Relaxed point defects in AgIn2AsSe2 (I-4m2)

Each is one defect in a periodic cell, named by the atoms that it adds and removes. Nearby atoms may have rearranged, and its site needn't be the most stable one. Unless it was free, the lattice is the bulk crystal's, which may come from another functional.

Ag in place of one As atom (Ag10As8In18Se18, charge -3, atomic moments summing to 0.6 μB), loosely relaxed in r2SCAN+rVV10:
54
Lattice="12.7423 0 0 0 12.7423 0 6.3712 6.3712 9.246" pbc="T T T"
Ag 8.498 4.215 0.019
Ag 4.189 3.981 0.147
Ag 12.598 4.264 0.055
Ag 12.665 12.671 0.121
Ag 4.059 12.679 0.154
Se 6.319 8.515 1.463
Se 10.65 8.478 1.536
Se 2.226 8.589 1.504
Se 2.066 4.338 1.553
Se 6.393 4.251 1.571
Se 10.496 12.707 1.561
Se 6.316 12.769 1.577
Se 10.563 4.207 1.666
Se 2.043 12.902 1.699
In 6.362 6.414 3.056
In 10.713 6.362 3.102
In 14.821 6.465 3.053
In 6.374 10.603 3.062
In 10.65 10.602 3.073
In 14.835 10.696 3.069
In 11.342 14.712 3.198
In 6.378 14.875 3.202
In 14.265 2.338 3.367
As 8.71 14.846 4.485
As 4.109 14.893 4.496
As 4.247 6.367 4.6
As 8.51 6.402 4.567
As 4.254 10.645 4.606
As 8.5 10.604 4.608
As 12.743 10.67 4.647
As 12.787 6.287 4.684
In 13.28 16.512 5.776
In 12.799 13.001 5.984
In 8.539 4.234 6.08
In 4.276 8.497 6.123
In 12.742 8.476 6.089
In 4.274 12.835 6.086
In 8.51 12.779 6.119
Ag 11.011 15.014 6.065
In 4.337 16.926 6.133
In 8.479 8.483 6.159
Se 14.918 12.69 7.645
Se 10.684 17.184 7.605
Se 10.628 8.409 7.675
Se 6.368 8.502 7.726
Se 14.882 8.523 7.653
Se 10.591 12.509 7.728
Se 6.379 12.757 7.657
Se 6.458 17.038 7.663
Se 15.052 17.009 7.76
Ag 10.536 14.855 8.911
Ag 14.714 6.387 9.211
Ag 14.847 14.78 9.204
Ag 6.4 14.863 9.232

Ag in place of one In atom (Ag10As9In17Se18, charge -2), relaxed in r2SCAN+rVV10:
54
Lattice="12.7423 0 0 0 12.7423 0 6.3712 6.3712 9.246" pbc="T T T"
Ag 12.69 8.435 0.028
Ag 12.681 12.677 0.043
Se 6.355 4.243 1.537
Se 2.136 4.264 1.54
Se 2.14 8.542 1.545
Se 6.353 8.527 1.543
Se 10.626 4.258 1.552
Se 10.586 8.54 1.556
Se 2.118 12.761 1.571
Se 6.347 12.756 1.559
Se 10.565 12.76 1.557
In 14.788 2.159 3.123
In 2.126 6.398 3.055
In 6.38 6.378 3.059
In 10.643 6.394 3.065
In 6.377 10.628 3.115
In 10.729 10.632 3.135
In 14.777 10.622 3.145
In 6.374 14.875 3.112
In 10.712 14.887 3.117
As 4.262 6.388 4.603
As 8.508 6.387 4.6
As 12.76 6.405 4.598
As 4.24 10.663 4.617
As 8.53 10.662 4.603
As 4.234 14.851 4.611
As 8.527 14.858 4.597
As 12.75 10.823 4.744
As 12.749 14.723 4.699
In 12.759 4.197 6.02
In 12.765 8.591 6.047
In 4.262 4.238 6.121
In 8.513 4.238 6.121
In 4.266 8.53 6.127
In 8.518 8.533 6.122
In 8.552 12.759 6.199
In 16.958 12.756 6.219
Ag 12.778 12.781 6.389
Se 10.659 8.429 7.64
Se 14.877 8.436 7.646
Se 10.658 16.995 7.631
Se 14.868 16.97 7.633
Se 6.398 8.469 7.676
Se 6.398 12.746 7.677
Se 10.58 12.717 7.746
Se 6.391 16.984 7.673
Se 14.962 12.69 7.794
Ag 10.551 10.523 9.172
Ag 14.835 10.502 9.236
Ag 19.081 10.58 9.228
Ag 10.565 14.833 9.187
Ag 14.804 14.818 9.21
Ag 10.547 19.034 9.243
Ag 14.784 19.022 9.222

Ag in place of one In atom (Ag10As9In17Se18, charge -1, atomic moments summing to 0.7 μB), relaxed in r2SCAN+rVV10:
54
Lattice="12.7423 0 0 0 12.7423 0 6.3712 6.3712 9.246" pbc="T T T"
Ag 12.7 8.454 0.025
Ag 12.684 12.692 0.03
Se 6.378 4.25 1.519
Se 2.14 8.522 1.545
Se 6.364 8.525 1.53
Se 10.572 12.744 1.546
Se 6.353 12.758 1.546
Se 2.128 4.238 1.556
Se 10.635 4.238 1.567
Se 10.604 8.523 1.565
Se 2.117 12.744 1.558
In 2.126 6.384 3.06
In 6.376 6.382 3.054
In 10.632 6.384 3.08
In 6.374 10.625 3.103
In 10.708 10.622 3.134
In 14.786 10.611 3.132
In 10.65 14.839 3.123
In 6.367 14.872 3.094
In 14.813 14.857 3.123
As 4.261 6.382 4.6
As 8.497 6.379 4.603
As 12.758 6.387 4.61
As 4.242 10.647 4.608
As 8.519 10.648 4.602
As 4.243 14.849 4.618
As 8.498 14.848 4.622
As 12.749 10.8 4.721
As 12.737 14.746 4.687
In 4.266 4.241 6.123
In 8.498 4.239 6.129
In 12.748 4.198 6.079
In 4.272 8.519 6.123
In 8.503 8.521 6.12
In 12.76 8.575 6.07
In 8.531 12.731 6.202
In 16.991 12.737 6.199
Ag 12.775 12.788 6.332
Se 10.647 8.46 7.649
Se 6.393 8.474 7.677
Se 14.882 8.49 7.658
Se 6.395 12.743 7.701
Se 10.603 12.724 7.723
Se 6.385 16.988 7.682
Se 10.637 16.996 7.661
Se 14.874 16.991 7.652
Se 14.949 12.746 7.753
Ag 10.555 10.547 9.194
Ag 14.877 10.578 9.228
Ag 19.086 10.577 9.233
Ag 10.571 14.826 9.188
Ag 14.834 14.843 9.216
Ag 10.557 19.062 9.239
Ag 14.791 19.068 9.213

In in place of one Se atom (Ag9As9In19Se17, charge +1), relaxed in r2SCAN+rVV10:
54
Lattice="12.7423 0 0 0 12.7423 0 6.3712 6.3712 9.246" pbc="T T T"
Ag 4.143 0.133 0.068
Ag 8.465 0.107 0.099
Ag 4.143 4.082 0.061
Ag 8.498 4.098 0.056
Ag 12.726 8.426 0.186
In 6.399 8.42 1.236
Se 6.354 3.956 1.498
Se 6.33 12.94 1.535
Se 2.057 4.245 1.565
Se 10.658 4.242 1.559
Se 2.241 8.53 1.604
Se 10.562 8.533 1.647
Se 2.058 12.778 1.582
Se 10.63 12.779 1.592
In 6.389 6.09 2.888
In 6.352 10.723 2.857
In 2.174 6.34 3.114
In 10.613 6.324 3.128
In 10.63 14.888 3.127
In 14.884 14.884 3.122
In 10.594 10.697 3.182
In 14.912 10.685 3.152
In 6.389 14.817 3.287
As 4.348 6.346 4.561
As 8.435 6.353 4.563
As 12.769 6.399 4.606
As 12.763 10.633 4.64
As 4.34 10.67 4.592
As 8.403 10.67 4.581
As 4.215 14.864 4.725
As 8.56 14.874 4.732
As 12.76 14.87 4.666
In 12.75 4.273 6.131
In 4.305 8.506 6.06
In 8.443 8.518 6.059
In 8.473 4.283 6.204
In 17.01 4.274 6.197
In 12.762 8.505 6.155
In 8.499 12.71 6.21
In 12.76 12.743 6.187
In 16.997 12.707 6.224
Se 10.577 8.503 7.587
Se 14.937 8.488 7.611
Se 6.381 8.458 7.663
Se 10.655 17.143 7.743
Se 14.846 17.146 7.741
Se 10.661 12.645 7.767
Se 14.852 12.67 7.783
Se 6.39 12.793 7.764
Se 6.376 16.937 7.763
Ag 10.354 14.897 8.935
Ag 15.191 14.919 8.985
Ag 6.315 10.559 9.164
Ag 19.036 19.068 9.229

In in place of one Se atom (Ag9As9In19Se17, charge +3), relaxed in r2SCAN+rVV10:
54
Lattice="12.7423 0 0 0 12.7423 0 6.3712 6.3712 9.246" pbc="T T T"
Ag 8.463 0.122 0.046
Ag 4.142 4.189 0.019
Ag 12.656 4.281 0.023
Ag 4.214 0.095 0.079
Ag 8.285 4.24 0.134
Ag 12.789 8.498 0.164
In 6.406 7.204 0.516
Se 2.086 4.287 1.548
Se 10.542 4.275 1.508
Se 2.308 8.515 1.547
Se 10.559 8.493 1.527
Se 2.107 12.805 1.54
Se 10.633 12.797 1.517
Se 6.383 12.789 1.593
Se 6.243 4.124 1.672
In 2.145 10.681 3.028
In 10.625 10.669 2.998
In 2.157 2.165 3.076
In 10.631 2.161 3.051
In 10.65 6.349 3.065
In 2.126 6.376 3.086
In 6.401 14.795 3.282
In 6.356 6.065 3.395
In 6.365 11.042 3.452
As 12.748 10.564 4.516
As 12.754 6.409 4.602
As 12.76 14.939 4.569
As 4.187 6.424 4.714
As 8.563 6.399 4.657
As 4.173 10.646 4.713
As 8.586 10.606 4.659
As 4.217 14.904 4.709
As 8.59 14.885 4.696
In 12.757 12.738 5.916
In 12.756 4.282 6.122
In 12.744 8.51 6.146
In 8.474 8.494 6.228
In 4.302 12.795 6.24
In 8.499 12.751 6.196
In 8.508 17.01 6.223
In 17.008 8.526 6.268
In 16.997 17.018 6.252
Se 14.768 12.631 7.646
Se 10.642 8.519 7.684
Se 14.834 8.587 7.718
Se 10.768 12.661 7.661
Se 10.677 17.146 7.729
Se 14.829 17.134 7.746
Se 6.389 8.546 7.765
Se 6.421 12.819 7.771
Se 6.396 16.97 7.751
Ag 10.38 14.897 8.869
Ag 15.175 14.861 8.876
Ag 19.083 19.084 9.22

In in place of one Se atom (Ag9As9In19Se17, charge -1), relaxed in r2SCAN+rVV10:
54
Lattice="12.7423 0 0 0 12.7423 0 6.3712 6.3712 9.246" pbc="T T T"
Ag 4.137 0.208 0.145
Ag 8.408 4.174 0.138
Ag 8.41 0.158 0.167
Ag 4.196 4.087 0.188
Ag 12.794 8.367 0.158
In 6.465 8.299 0.57
Se 2.049 4.246 1.637
Se 10.637 4.249 1.602
Se 2.271 8.525 1.617
Se 10.637 8.532 1.645
Se 2.027 12.785 1.641
Se 6.301 12.784 1.615
Se 10.639 12.779 1.614
Se 6.346 4.088 1.677
In 6.376 10.306 2.67
In 6.238 6.521 2.769
In 10.545 6.352 3.174
In 14.913 6.365 3.18
In 2.209 10.663 3.194
In 10.606 10.677 3.207
In 6.38 14.779 3.226
In 10.619 14.885 3.169
In 14.897 14.881 3.206
As 8.336 6.367 4.538
As 4.431 10.579 4.543
As 8.378 10.599 4.531
As 4.338 6.33 4.618
As 12.73 6.425 4.633
As 12.784 10.674 4.68
As 8.529 14.831 4.734
As 12.747 14.902 4.729
As 4.255 14.796 4.756
In 8.46 4.305 6.126
In 4.268 8.481 6.097
In 8.49 8.483 6.063
In 4.313 4.25 6.165
In 12.761 4.316 6.202
In 12.77 8.532 6.19
In 8.481 12.626 6.165
In 17.01 12.578 6.196
In 12.76 12.776 6.265
Se 10.595 8.562 7.642
Se 6.396 8.441 7.668
Se 14.919 8.56 7.685
Se 10.587 17.264 7.702
Se 14.932 17.272 7.683
Se 10.601 12.625 7.77
Se 6.402 12.715 7.756
Se 14.91 12.715 7.788
Se 6.411 16.895 7.757
Ag 10.201 14.961 8.764
Ag 15.383 15.033 8.88
Ag 19.053 10.506 9.226
Ag 19.034 19.033 9.214

In in place of one Se atom (Ag9As9In19Se17, charge -3), loosely relaxed in r2SCAN+rVV10:
54
Lattice="12.7423 0 0 0 12.7423 0 6.3712 6.3712 9.246" pbc="T T T"
Ag 12.736 4.072 0.004
Ag 4.293 4.288 0.066
Ag 4.172 0.22 0.19
Ag 8.42 9.235 0.495
In 6.019 7.924 0.711
Se 6.435 12.744 1.48
Se 6.464 3.939 1.553
Se 2.148 4.206 1.59
Se 10.623 4.249 1.559
Se 1.976 8.51 1.613
Se 2.03 12.75 1.612
Se 10.645 12.724 1.612
Se 10.688 8.524 1.668
In 6.605 10.202 2.372
In 6.435 6.265 2.862
In 2.249 6.349 3.112
In 10.567 14.868 3.119
In 10.621 6.348 3.162
In 2.37 10.616 3.164
In 6.256 14.682 3.188
In 14.916 14.851 3.199
In 10.749 10.641 3.264
As 4.698 10.538 4.314
As 8.444 10.494 4.465
As 4.398 6.178 4.579
As 8.461 6.269 4.626
As 12.826 6.43 4.612
As 12.939 10.759 4.729
As 8.45 14.749 4.651
As 12.71 14.9 4.667
As 4.197 14.551 4.8
In 4.449 8.449 5.883
In 8.596 8.451 6.082
In 8.375 12.527 6.081
In 4.283 16.803 6.11
In 12.787 4.31 6.159
In 12.884 8.561 6.162
In 8.502 16.892 6.153
In 12.689 12.85 6.346
In 16.585 12.201 6.425
Se 6.46 8.38 7.63
Se 15.12 8.649 7.563
Se 6.309 12.558 7.65
Se 14.939 17.192 7.644
Se 10.646 17.353 7.634
Se 10.723 8.589 7.656
Se 10.43 12.802 7.702
Se 6.389 16.832 7.712
Se 14.502 13.249 8.205
Ag 10.07 15.185 8.936
Ag 14.847 10.776 9.103
Ag 14.884 6.586 9.199
Ag 18.978 14.594 9.189
Ag 19.019 18.965 9.18

In in place of one Se atom (Ag9As9In19Se17, charge -2, atomic moments summing to 0.6 μB), loosely relaxed in r2SCAN+rVV10:
54
Lattice="12.7423 0 0 0 12.7423 0 6.3712 6.3712 9.246" pbc="T T T"
Ag 0.01 4.056 0.012
Ag 4.157 0.177 0.115
Ag 4.324 4.207 0.11
Ag 8.444 9.278 0.487
In 6.125 7.93 0.764
Se 6.511 3.929 1.549
Se 10.623 4.267 1.533
Se 6.392 12.733 1.482
Se 2.159 4.195 1.586
Se 2.061 8.491 1.63
Se 10.708 8.58 1.644
Se 2.045 12.735 1.598
Se 10.639 12.748 1.597
In 6.63 10.243 2.465
In 6.281 6.19 2.898
In 10.578 2.147 3.103
In 2.184 6.317 3.131
In 10.582 6.375 3.111
In 2.376 10.624 3.169
In 6.286 14.672 3.189
In 14.925 14.834 3.183
In 10.765 10.684 3.261
As 4.679 10.549 4.372
As 8.479 10.568 4.496
As 4.311 6.172 4.634
As 8.409 6.337 4.557
As 12.754 6.425 4.606
As 12.719 14.895 4.646
As 12.951 10.75 4.72
As 8.475 14.788 4.661
As 4.214 14.542 4.782
In 4.417 8.456 5.918
In 8.476 4.227 6.098
In 12.746 4.295 6.142
In 8.564 8.484 6.066
In 8.385 12.6 6.12
In 4.266 16.766 6.125
In 12.857 8.555 6.15
In 12.725 12.849 6.319
In 16.64 12.247 6.445
Se 6.45 8.386 7.628
Se 10.689 8.565 7.631
Se 15.072 8.626 7.572
Se 14.903 17.218 7.623
Se 6.341 12.587 7.699
Se 10.498 12.696 7.703
Se 6.396 16.865 7.694
Se 10.596 17.222 7.656
Se 14.536 13.263 8.181
Ag 10.093 15.009 8.896
Ag 14.877 10.785 9.049
Ag 14.858 6.575 9.234
Ag 19.059 14.651 9.21
Ag 19.022 18.978 9.191

In in place of one As atom (Ag9As8In19Se18, charge -2), loosely relaxed in r2SCAN+rVV10:
54
Lattice="12.7423 0 0 0 12.7423 0 6.3712 6.3712 9.246" pbc="T T T"
Ag 4.269 4.038 0.027
Ag 12.686 4.229 0.003
Ag 12.719 8.468 0
Ag 12.683 12.681 0.07
Se 10.53 4.349 1.444
Se 10.487 12.707 1.442
Se 2.156 4.332 1.462
Se 2.177 12.727 1.473
Se 6.353 4.243 1.628
Se 2.143 8.538 1.571
Se 6.364 8.515 1.55
Se 10.635 8.534 1.572
Se 6.33 12.792 1.637
In 10.65 2.153 2.935
In 2.094 2.161 3.005
In 6.381 6.397 3.111
In 10.665 6.38 3.08
In 14.851 6.383 3.077
In 6.382 10.627 3.111
In 10.662 10.677 3.084
In 14.852 10.674 3.091
In 6.388 14.886 3.227
As 12.761 6.35 4.632
As 4.249 6.367 4.624
As 8.527 6.373 4.614
As 4.254 10.645 4.632
As 8.526 10.646 4.621
As 12.757 10.684 4.645
In 12.716 14.841 4.611
As 4.229 14.883 4.609
As 8.564 14.878 4.594
In 12.773 8.509 6.013
In 4.281 8.5 6.136
In 8.505 8.504 6.132
In 4.257 12.787 6.159
In 8.556 12.784 6.156
In 4.262 16.969 6.171
In 8.553 16.969 6.155
In 12.785 16.953 6.229
In 12.764 12.779 6.29
Se 10.675 8.457 7.601
Se 14.867 8.468 7.616
Se 6.398 8.485 7.7
Se 6.411 12.76 7.667
Se 6.417 17.007 7.676
Se 10.587 12.61 7.797
Se 14.959 12.658 7.782
Se 10.611 17.025 7.764
Se 14.95 17.011 7.779
Ag 10.643 6.391 9.231
Ag 14.657 6.381 9.214
Ag 14.707 10.469 9.234
Ag 10.56 14.794 9.181
Ag 14.844 14.797 9.242

In in place of one As atom (Ag9As8In19Se18, charge -1, atomic moments summing to 0.6 μB), loosely relaxed in r2SCAN+rVV10:
54
Lattice="12.7423 0 0 0 12.7423 0 6.3712 6.3712 9.246" pbc="T T T"
Ag 8.505 4.258 -0.001
Ag 8.476 8.443 0.025
Ag 12.719 12.671 0.038
Ag 4.357 4.021 0.082
Se 2.179 4.391 1.416
Se 10.504 12.599 1.386
Se 10.622 4.217 1.541
Se 2.187 12.765 1.465
Se 6.456 4.255 1.611
Se 10.643 8.437 1.569
Se 6.353 8.516 1.551
Se 2.125 8.56 1.578
Se 6.357 12.801 1.636
In 2.072 2.236 2.925
In 10.585 14.679 2.949
In 10.674 6.317 3.12
In 6.383 6.4 3.112
In 14.858 6.408 3.082
In 6.374 10.628 3.106
In 10.633 10.585 3.066
In 14.857 10.708 3.076
In 6.374 14.901 3.208
As 4.253 6.371 4.623
As 8.528 6.366 4.621
As 4.242 10.643 4.621
As 8.511 10.631 4.618
As 12.739 10.667 4.615
As 4.188 14.9 4.577
As 8.545 14.858 4.625
In 12.73 14.853 4.616
As 12.783 6.319 4.664
In 12.784 8.501 6.04
In 4.282 8.5 6.135
In 8.51 8.498 6.136
In 16.936 12.789 6.119
In 8.467 12.752 6.171
In 4.282 16.972 6.161
In 8.59 16.979 6.16
In 12.563 12.712 6.288
In 12.862 16.938 6.304
Se 10.682 8.485 7.609
Se 14.879 8.575 7.638
Se 6.399 8.479 7.693
Se 14.838 12.742 7.701
Se 6.318 12.764 7.666
Se 6.44 16.986 7.658
Se 10.482 12.62 7.849
Se 10.65 17.044 7.768
Se 15.007 17.044 7.826
Ag 10.672 6.417 9.236
Ag 14.637 6.477 9.169
Ag 19.064 10.605 9.218
Ag 10.552 14.833 9.197
Ag 19.101 14.85 9.242

In in place of one Ag atom (Ag8As9In19Se18, charge +2), loosely relaxed in r2SCAN+rVV10:
54
Lattice="12.7423 0 0 0 12.7423 0 6.3712 6.3712 9.246" pbc="T T T"
Ag 4.209 8.423 -0.001
Ag 12.697 8.402 0.032
Ag 12.687 4.251 0.052
Se 2.128 4.285 1.538
Se 6.352 4.273 1.543
Se 10.573 4.28 1.534
Se 2.125 8.507 1.529
Se 6.354 8.511 1.546
Se 10.589 8.507 1.523
Se 2.127 12.766 1.519
Se 6.351 12.758 1.547
Se 10.617 12.765 1.519
In 6.378 2.151 3.061
In 10.641 2.219 3.119
In 14.862 2.218 3.118
In 2.137 6.395 3.088
In 6.387 6.387 3.067
In 10.651 6.392 3.079
In 6.376 10.618 3.072
In 10.633 10.553 3.119
In 14.867 10.558 3.121
As 4.277 6.384 4.612
As 8.513 6.386 4.6
As 12.764 6.394 4.617
As 4.269 10.64 4.621
As 8.491 10.646 4.622
As 12.752 10.647 4.629
As 4.272 14.862 4.611
As 8.491 14.861 4.615
As 12.754 14.882 4.635
In 8.591 4.268 6.112
In 16.925 4.26 6.116
In 8.584 8.495 6.118
In 16.929 8.498 6.124
In 12.761 4.278 6.152
In 12.762 8.507 6.15
In 16.986 12.75 6.165
In 8.526 12.751 6.173
In 12.756 12.759 6.172
Se 6.395 8.505 7.724
Se 10.651 8.505 7.698
Se 14.874 8.492 7.71
Se 6.388 12.73 7.685
Se 10.643 12.731 7.695
Se 14.88 12.73 7.692
Se 6.397 16.99 7.715
Se 10.65 16.956 7.698
Se 14.876 16.957 7.708
In 6.367 6.368 9.24
Ag 10.577 10.583 9.241
Ag 14.78 10.581 9.232
Ag 14.787 14.79 9.245
Ag 10.601 19.067 9.186
Ag 14.772 19.059 9.207

In in place of one Ag atom (Ag8As9In19Se18, charge +1, atomic moments summing to 0.6 μB), relaxed in r2SCAN+rVV10:
54
Lattice="12.7423 0 0 0 12.7423 0 6.3712 6.3712 9.246" pbc="T T T"
Ag 12.683 4.244 0.038
Ag 4.208 8.425 0.004
Ag 8.415 8.419 -0.001
Ag 12.69 8.411 0.041
Se 2.121 4.281 1.534
Se 10.575 4.277 1.538
Se 2.12 8.505 1.535
Se 10.582 8.504 1.535
Se 6.359 12.762 1.547
Se 10.595 12.754 1.534
Se 6.356 4.276 1.553
Se 6.352 8.51 1.556
Se 2.158 12.757 1.565
In 6.377 2.147 3.071
In 10.638 2.197 3.107
In 14.879 2.204 3.106
In 2.136 6.388 3.081
In 6.379 6.388 3.089
In 10.645 6.386 3.085
In 6.376 10.628 3.078
In 10.632 10.567 3.117
In 14.889 10.567 3.117
As 4.26 6.393 4.621
As 8.513 6.391 4.611
As 12.763 6.394 4.617
As 4.272 10.643 4.621
As 8.498 10.644 4.615
As 12.761 10.63 4.622
As 4.27 14.869 4.618
As 8.497 14.868 4.616
As 12.759 14.883 4.622
In 8.57 4.266 6.122
In 12.755 4.273 6.146
In 16.938 4.258 6.119
In 8.571 8.51 6.127
In 16.939 8.52 6.128
In 12.756 12.751 6.149
In 12.754 8.505 6.16
In 8.519 12.75 6.164
In 4.252 12.75 6.16
Se 6.387 8.534 7.677
Se 10.645 8.498 7.704
Se 14.872 8.488 7.706
Se 6.39 12.738 7.686
Se 10.645 12.733 7.686
Se 14.878 12.731 7.682
Se 6.386 16.965 7.698
Se 10.647 16.955 7.695
Se 14.872 16.951 7.697
In 6.393 6.39 9.239
Ag 10.579 10.586 9.242
Ag 14.784 10.582 9.227
Ag 10.599 19.061 9.198
Ag 14.779 19.053 9.198

Se in place of one As atom (Ag25As24In50Se51, charge +1), relaxed in r2SCAN+rVV10:
150
Lattice="-10.6186 -10.6186 -9.246 -10.6186 10.6186 -9.246 10.6186 -10.6186 -9.246" pbc="T T T"
In -8.396 -8.5 -24.707
In -8.472 -12.762 -24.639
As -6.352 -12.76 -23.117
Se -10.616 -8.496 -23.111
As -6.354 -8.497 -23.102
In -6.361 -10.641 -21.592
In -14.879 -6.354 -21.589
In -6.361 -6.352 -21.594
In -10.622 -6.276 -21.525
Se -8.488 -6.43 -20.051
Se -4.246 -6.363 -20.051
Se -4.241 -14.855 -20.037
Se -8.488 -10.563 -20.049
Se -4.246 -10.608 -20.05
Se -12.75 -6.435 -20.047
Se -17 -2.113 -20.03
Se -12.746 -2.14 -20.023
Se -8.496 -2.141 -20.024
Se -4.241 -2.113 -20.032
Ag -4.203 -16.972 -18.484
Ag -8.476 -12.695 -18.503
Ag -4.228 -12.725 -18.493
Ag -4.216 -8.479 -18.498
Ag -12.736 -4.294 -18.512
Ag -8.491 -4.295 -18.509
Ag 0.004 -4.27 -18.478
Ag -16.982 -4.241 -18.491
Ag -4.24 -4.238 -18.492
Ag -17.044 0.013 -18.474
Ag -8.471 -8.493 -18.398
Se -10.615 -4.262 -16.951
Se -14.886 -0.007 -16.959
Se -6.349 -0.008 -16.953
Se -2.072 -16.985 -16.932
Se -6.358 -12.741 -16.944
Se -2.111 -12.741 -16.932
Se -10.618 -8.5 -16.916
Se -6.325 -8.502 -16.921
Se -2.111 -8.5 -16.925
Se -14.856 -4.261 -16.949
Se -6.37 -4.262 -16.948
Se -2.122 -4.259 -16.932
Se -19.181 -0.013 -16.934
Se -10.613 -0.006 -16.949
Se -2.072 -0.014 -16.932
In -2.216 2.118 -15.458
In -2.141 -14.857 -15.39
In 2.146 -14.859 -15.39
In -6.363 -10.632 -15.388
In -2.123 -10.622 -15.382
In 2.125 -10.623 -15.38
In -10.618 -6.366 -15.39
In -6.365 -6.372 -15.39
In -2.125 -6.38 -15.382
In 2.125 -6.379 -15.383
In -14.853 -2.13 -15.42
In -10.617 -2.133 -15.417
In -6.379 -2.134 -15.417
In -2.144 -2.145 -15.39
In -14.858 2.117 -15.425
In -10.617 2.118 -15.413
In -6.374 2.115 -15.417
As -4.259 -14.85 -13.863
As 4.266 -14.851 -13.868
As 0.002 -14.85 -13.88
As -8.491 -10.625 -13.866
As -4.245 -10.619 -13.851
As 0 -10.623 -13.851
As 4.248 -10.621 -13.852
As -12.745 -6.37 -13.868
As -8.492 -6.37 -13.867
As -4.249 -6.377 -13.852
As 0 -6.371 -13.853
As 4.248 -6.374 -13.854
As -12.739 -2.122 -13.884
As -8.497 -2.126 -13.882
As -4.264 -2.145 -13.866
As 0.002 -2.142 -13.883
As -12.744 2.121 -13.884
As -8.492 2.121 -13.88
As -4.258 2.12 -13.851
In -12.744 -0.001 -12.352
In -8.499 -0.004 -12.353
In -12.744 4.244 -12.353
In -8.5 4.246 -12.352
In -4.252 -12.734 -12.314
In -0.004 -12.737 -12.311
In 4.245 -12.736 -12.316
In -8.487 -8.497 -12.347
In -4.254 -8.497 -12.318
In -0.003 -8.496 -12.321
In 4.246 -8.496 -12.322
In -4.254 -4.261 -12.317
In -0.005 -4.255 -12.316
In 4.246 -4.257 -12.321
In -12.752 -4.241 -12.35
In -8.492 -4.243 -12.346
In -0.002 -0.098 -12.28
In -4.263 -0.024 -12.343
Se -10.621 -8.492 -10.818
Se -6.384 -8.487 -10.784
Se -2.127 -8.491 -10.785
Se 2.123 -8.49 -10.785
Se 6.377 -8.483 -10.789
Se -10.623 -4.19 -10.816
Se -6.384 -4.245 -10.787
Se -2.128 -4.227 -10.78
Se 2.123 -4.224 -10.783
Se -10.62 0.015 -10.811
Se -6.378 0.004 -10.802
Se -2.133 0.054 -10.801
Se -10.621 4.244 -10.809
Se -6.377 4.256 -10.805
Se -10.623 8.447 -10.817
Ag -10.634 -6.337 -9.351
Ag -2.108 -2.078 -9.256
Ag -6.406 2.134 -9.26
Ag -2.121 -10.615 -9.243
Ag 2.137 -10.614 -9.248
Ag 6.415 -10.599 -9.236
Ag -6.432 -6.363 -9.226
Ag -2.121 -6.359 -9.241
Ag 2.141 -6.357 -9.245
Ag -10.602 -2.084 -9.237
Ag -6.362 -2.112 -9.245
Ag -10.612 2.133 -9.246
Ag -2.153 2.119 -9.145
Se -8.568 -6.367 -7.686
Se -4.27 -6.376 -7.713
Se 0.007 -6.375 -7.703
Se 4.273 -6.376 -7.704
Se -8.485 -2.123 -7.684
Se -4.237 -2.121 -7.702
Se 0.013 -2.121 -7.702
Se -8.502 2.117 -7.677
Se -4.299 2.117 -7.675
Se -8.488 6.36 -7.686
In -4.237 -4.254 -6.174
In 0.003 -4.252 -6.167
In 4.243 -4.252 -6.167
In -4.253 -0.014 -6.144
In 0.002 -0.017 -6.143
In -4.253 4.248 -6.145
As -2.122 -4.253 -4.637
As 2.125 -4.25 -4.635
As -2.126 -0.005 -4.622
In -2.136 -2.133 -3.102
In 2.129 -2.133 -3.099
In -2.136 2.122 -3.103
Ag -0.011 -0.026 -0.102
